Relaxed crystal structures

Na3Al3(BO3)4 (F-43c), relaxed in r2SCAN:
{"group": "F-43c", "cell": {"a": 13.65}, "sites": [["Na", "24c", 0, 0.25, 0.25], ["Al", "24d", 0.25, 0, 0], ["B", "32e", 0.1048, 0.1048, 0.1048], ["O", "96h", 0.0376, 0.1008, 0.1793]]}

Na2BeSi2O6 (I-42m), relaxed in r2SCAN:
{"group": "I-42m", "cell": {"a": 8.682, "c": 9.04}, "sites": [["Na", "8i", 0.2208, 0.2208, 0.2269], ["Be", "4d", 0, 0.5, 0.25], ["Si", "8g", 0.2595, 0, 0.5], ["O", "8i", 0.1479, 0.1479, 0.4594], ["O", "16j", 0.1503, 0.4597, 0.1487]]}

Na3Al3(BO3)4 (I-43d), relaxed in r2SCAN:
{"group": "I-43d", "cell": {"a": 10.266}, "sites": [["Na", "12b", 0.875, 0, 0.25], ["Al", "12a", 0.375, 0, 0.25], ["B", "16c", 0.1875, 0.1875, 0.1875], ["O", "48e", 0.2953, 0.1161, 0.1537]]}

NaAlSiO4 (Cc), relaxed in r2SCAN:
{"group": "Cc", "cell": {"a": 4.921, "b": 8.831, "c": 8.4, "beta": 93.58}, "sites": [["Na", "4a", 0.02, 0.0318, 0.24], ["Al", "4a", 0.0599, 0.3242, 0.0177], ["Si", "4a", 0.0597, 0.352, 0.3979], ["O", "4a", 0.1637, 0.3531, 0.2177], ["O", "4a", 0.3468, 0.286, 0.9128], ["O", "4a", 0.9092, 0.4887, 0.9348], ["O", "4a", 0.8317, 0.1714, 0.0154]]}

NaAlSiO4 (Cc), relaxed in HSE06:
{"group": "Cc", "cell": {"a": 4.961, "b": 8.873, "c": 8.445, "beta": 94.69}, "sites": [["Na", "4a", 0.02, 0.0353, 0.24], ["Al", "4a", 0.0737, 0.3196, 0.0089], ["Si", "4a", 0.0727, 0.3561, 0.3886], ["O", "4a", 0.1693, 0.3516, 0.2093], ["O", "4a", 0.3595, 0.2786, 0.9094], ["O", "4a", 0.9305, 0.4829, 0.9203], ["O", "4a", 0.8475, 0.167, 0.0049]]}

K2NaB3O6 (C2/c), relaxed in r2SCAN:
{"group": "C2/c", "cell": {"a": 8.34, "b": 13.6, "c": 6.576, "beta": 123.18}, "sites": [["Na", "4e", 0, 0.4709, 0.25], ["K", "8f", 0.66, 0.7817, 0.6813], ["B", "4e", 0, 0.0988, 0.25], ["B", "8f", 0.1772, 0.9399, 0.3513], ["O", "4e", 0, 0.195, 0.25], ["O", "8f", 0.3418, 0.8935, 0.4461], ["O", "4e", 0, 0.8906, 0.25], ["O", "8f", 0.8292, 0.0434, 0.148]]}

KNaB2O4 (C2), relaxed in HSE06:
{"group": "C2", "cell": {"a": 8.505, "b": 12.578, "c": 6.893, "beta": 122.35}, "sites": [["Na", "2a", 0, 0.432, 0], ["K", "4c", 0.6597, 0.753, 0.4372], ["K", "2b", 0, 0.5362, 0.5], ["Na", "4c", 0.3151, 0.195, 0.0331], ["B", "2a", 0, 0.0807, 0], ["B", "4c", 0.1721, 0.9097, 0.0954], ["O", "2a", 0, 0.1845, 0], ["O", "4c", 0.3299, 0.858, 0.1862], ["O", "2a", 0, 0.8565, 0], ["O", "4c", 0.8348, 0.0214, 0.9085], ["B", "2b", 0, 0.8576, 0.5], ["B", "4c", 0.8276, 0.0289, 0.3695], ["O", "2b", 0, 0.7533, 0.5], ["O", "4c", 0.6706, 0.0814, 0.2515], ["O", "2b", 0, 0.0808, 0.5], ["O", "4c", 0.1658, 0.9172, 0.6229]]}

RbNa2B3O6 (Cc), relaxed in HSE06:
{"group": "Cc", "cell": {"a": 9.45, "b": 11.841, "c": 7.166, "beta": 126.21}, "sites": [["Na", "4a", 0, 0.444, 0.25], ["Rb", "4a", 0.6249, 0.7884, 0.7539], ["Na", "4a", 0.3031, 0.7469, 0.8605], ["B", "4a", 1.0192, 0.1405, 0.3125], ["B", "4a", 0.1571, 0.9533, 0.4761], ["B", "4a", 0.832, 0.9731, 0.2163], ["O", "4a", 1.0301, 0.249, 0.2864], ["O", "4a", 0.2978, 0.8902, 0.5987], ["O", "4a", 0.6745, 0.9301, 0.1124], ["O", "4a", 0.9856, 0.9073, 0.3487], ["O", "4a", 0.8558, 0.0878, 0.1986], ["O", "4a", 0.1668, 0.0715, 0.4586]]}
